Relaxed surfaces of Ba3Sr9Bi4Br8I4 (C2/m)

Miller indices refer to the conventional cell with roughly a = 16.3 Å, b = 9.4 Å, c = 16.3 Å, beta = 109.5°. A slab's termination, or an adsorbate's site, needn't be the most stable one. Unless it was free, the lattice is the bulk crystal's, which may come from another functional.

A (10-1) slab (6 Ba, 8 Bi, 16 Br, 8 I and 18 Sr atoms), relaxed in r2SCAN with the first 28 atoms held:
56
Lattice="9.3677 0 0 0 18.7296 0 0 0 25.9794" pbc="T T F"
Bi 4.684 4.798 11.234
Br 0 14.026 11.24
Sr 2.339 16.318 11.218
Sr 7.029 16.318 11.218
Br 4.684 18.616 11.215
Ba 2.342 2.346 11.298
Ba 7.026 2.346 11.298
Bi 0 9.398 11.292
Sr 2.342 11.711 11.298
Sr 7.026 11.711 11.298
Bi 4.684 14.024 11.305
Br 0 4.806 11.381
Sr 2.345 7.104 11.379
Sr 7.023 7.104 11.379
Br 4.684 9.396 11.356
Bi 0 18.625 11.362
Ba 4.684 4.693 14.647
Br 2.297 7.061 14.598
Br 7.071 7.061 14.598
Sr 0 9.264 14.612
Sr 4.684 14.057 14.647
I 2.339 16.429 14.623
I 7.029 16.429 14.623
Sr 0 0.121 14.683
Br 2.297 2.324 14.696
Br 7.071 2.324 14.696
I 2.339 11.686 14.671
I 7.029 11.686 14.671
I 2.34 6.985 7.945
I 7.027 6.985 7.945
I 2.345 11.765 7.905
I 7.022 11.765 7.905
Br 2.407 2.34 8.019
Br 6.961 2.34 8.019
Sr 4.684 4.549 8.044
Ba 0 18.702 7.996
Sr 0 9.362 8.079
Sr 4.684 14.197 8.108
Br 2.408 16.369 8.098
Br 6.96 16.369 8.098
Sr 2.343 2.273 17.82
Sr 7.025 2.273 17.82
Ba 2.34 7.042 17.935
Ba 7.028 7.042 17.935
Sr 2.341 16.404 17.919
Sr 7.026 16.404 17.919
Br 0 4.578 18.037
Bi 0 9.493 18.021
Sr 2.338 11.8 17.962
Sr 7.03 11.8 17.962
Br 4.684 18.704 18.049
Bi 4.684 4.568 18.133
Bi 4.684 14.098 18.066
Bi 0 18.717 18.072
Br 4.684 9.498 18.204
Br 0 14.103 18.185

A (111) slab (6 Ba, 8 Bi, 16 Br, 8 I and 18 Sr atoms), relaxed in r2SCAN with the first 28 atoms held:
56
Lattice="9.4247 0 0 0.2131 18.8281 0 0 0 25.8967" pbc="T T F"
Sr 7.24 7.068 11.239
Br 4.932 9.403 11.206
Br 9.482 9.379 11.239
Sr 2.377 2.344 11.29
Br 0.102 4.725 11.271
I 4.764 4.728 11.313
Ba 2.484 11.758 11.29
Br 4.911 14.137 11.341
Sr 7.153 16.448 11.341
Br 4.866 18.791 11.308
I 9.629 18.788 11.266
Br 9.461 14.113 11.374
Sr 0.139 4.714 14.546
Bi 7.15 6.947 14.523
Sr 4.945 14.078 14.523
Bi 2.385 2.322 14.582
I 7.088 2.374 14.621
Br 2.43 6.977 14.614
Ba 4.812 9.401 14.601
Ba 9.524 9.401 14.601
Br 7.194 11.825 14.589
I 2.535 16.428 14.582
Bi 7.239 16.48 14.621
Sr 4.918 18.815 14.601
Sr 9.631 18.815 14.601
Sr 4.678 4.725 14.68
Bi 2.473 11.855 14.679
Sr 9.484 14.088 14.657
I 7.096 2.33 7.509
I 2.431 7.063 7.563
Bi 2.484 11.652 7.825
Br 2.533 16.545 7.825
Bi 2.383 2.359 7.934
Bi 7.163 7.023 7.901
Br 7.197 11.675 7.86
Sr 4.766 4.696 8.003
Ba 4.869 14.117 8.01
Bi 7.234 16.577 7.964
Sr 0.28 18.805 7.98
Sr 4.898 9.402 8.113
Sr 9.455 9.414 8.109
Ba 9.565 14.124 8.088
Sr 0.059 4.685 8.163
Sr 4.847 18.816 8.215
Br 4.733 0.024 17.733
Br 0.198 4.671 17.702
Sr 2.487 2.381 17.753
Br 4.712 4.643 17.796
Br 9.488 14.08 17.779
Sr 7.217 16.475 17.799
Ba 7.169 6.988 17.879
Br 4.699 9.405 17.865
Br 0.119 9.455 17.881
Sr 2.356 11.73 17.851
I 4.844 14.088 17.979
I 0.24 18.824 18.01
